Relaxed structures: F-43m CdSe(110) on Pm-3m LaAlO3(110)

3 cells of CdSe(110) on 4 of LaAlO3(110), with [1-1-2] along [001]; the film is strained by +0.9% and +0.9% in the plane and −0.8% along its normal. The learned potential PET-MAD placed the film on the substrate, for up to three pairs of terminations. DFT then relaxed up to 6 Å on each side of the interface, with the rest of the substrate held and the rest of the film rigid, and the same atoms of each slab alone.

The strained slab of F-43m CdSe(110) alone (33 Cd and 33 Se atoms), relaxed in r2SCAN+rVV10:
66
Lattice="7.5497 0 0 0 10.6769 0 0 0 35.84" pbc="T T F"
Se 2.884 6.231 7.049
Se 0.367 9.791 7.05
Se 5.399 2.671 7.053
Cd 5.679 0.199 7.765
Cd 3.164 3.759 7.766
Cd 0.646 7.317 7.765
Cd 6.56 3.502 9.247
Cd 4.044 7.061 9.247
Cd 1.527 10.62 9.247
Se 1.51 2.601 9.403
Se 6.543 6.159 9.402
Se 4.026 9.718 9.402
Se 5.299 2.617 11.46
Cd 2.798 3.516 11.546
Se 2.783 6.176 11.46
Cd 0.281 7.074 11.545
Se 0.266 9.735 11.46
Cd 5.314 10.633 11.545
Se 1.483 2.595 13.633
Cd 6.536 3.497 13.634
Se 6.516 6.154 13.633
Cd 4.02 7.056 13.634
Se 3.999 9.713 13.633
Cd 1.503 10.615 13.634
Se 5.257 2.595 15.776
Cd 2.762 3.497 15.777
Se 2.741 6.154 15.776
Cd 0.245 7.056 15.777
Se 0.224 9.713 15.776
Cd 5.278 10.615 15.777
Se 1.483 2.595 17.918
Cd 6.536 3.497 17.92
Se 6.516 6.154 17.918
Cd 4.02 7.056 17.92
Se 3.999 9.713 17.918
Cd 1.503 10.615 17.92
Se 5.257 2.595 20.061
Cd 2.762 3.497 20.062
Se 2.741 6.154 20.061
Cd 0.245 7.056 20.062
Se 0.224 9.713 20.061
Cd 5.278 10.615 20.062
Se 1.483 2.595 22.204
Cd 6.536 3.497 22.205
Se 6.516 6.154 22.204
Cd 4.02 7.056 22.205
Se 3.999 9.713 22.204
Cd 1.503 10.615 22.205
Cd 2.794 3.518 24.292
Cd 0.277 7.077 24.292
Cd 5.311 10.636 24.292
Se 5.294 2.618 24.374
Se 2.777 6.177 24.374
Se 0.261 9.736 24.374
Se 1.5 2.608 26.436
Se 6.533 6.167 26.436
Se 4.016 9.726 26.436
Cd 6.552 3.509 26.59
Cd 4.035 7.068 26.59
Cd 1.519 10.627 26.59
Cd 5.67 0.218 28.071
Cd 3.154 3.777 28.071
Cd 0.637 7.336 28.071
Se 5.393 2.692 28.791
Se 2.876 6.25 28.791
Se 0.359 9.809 28.791
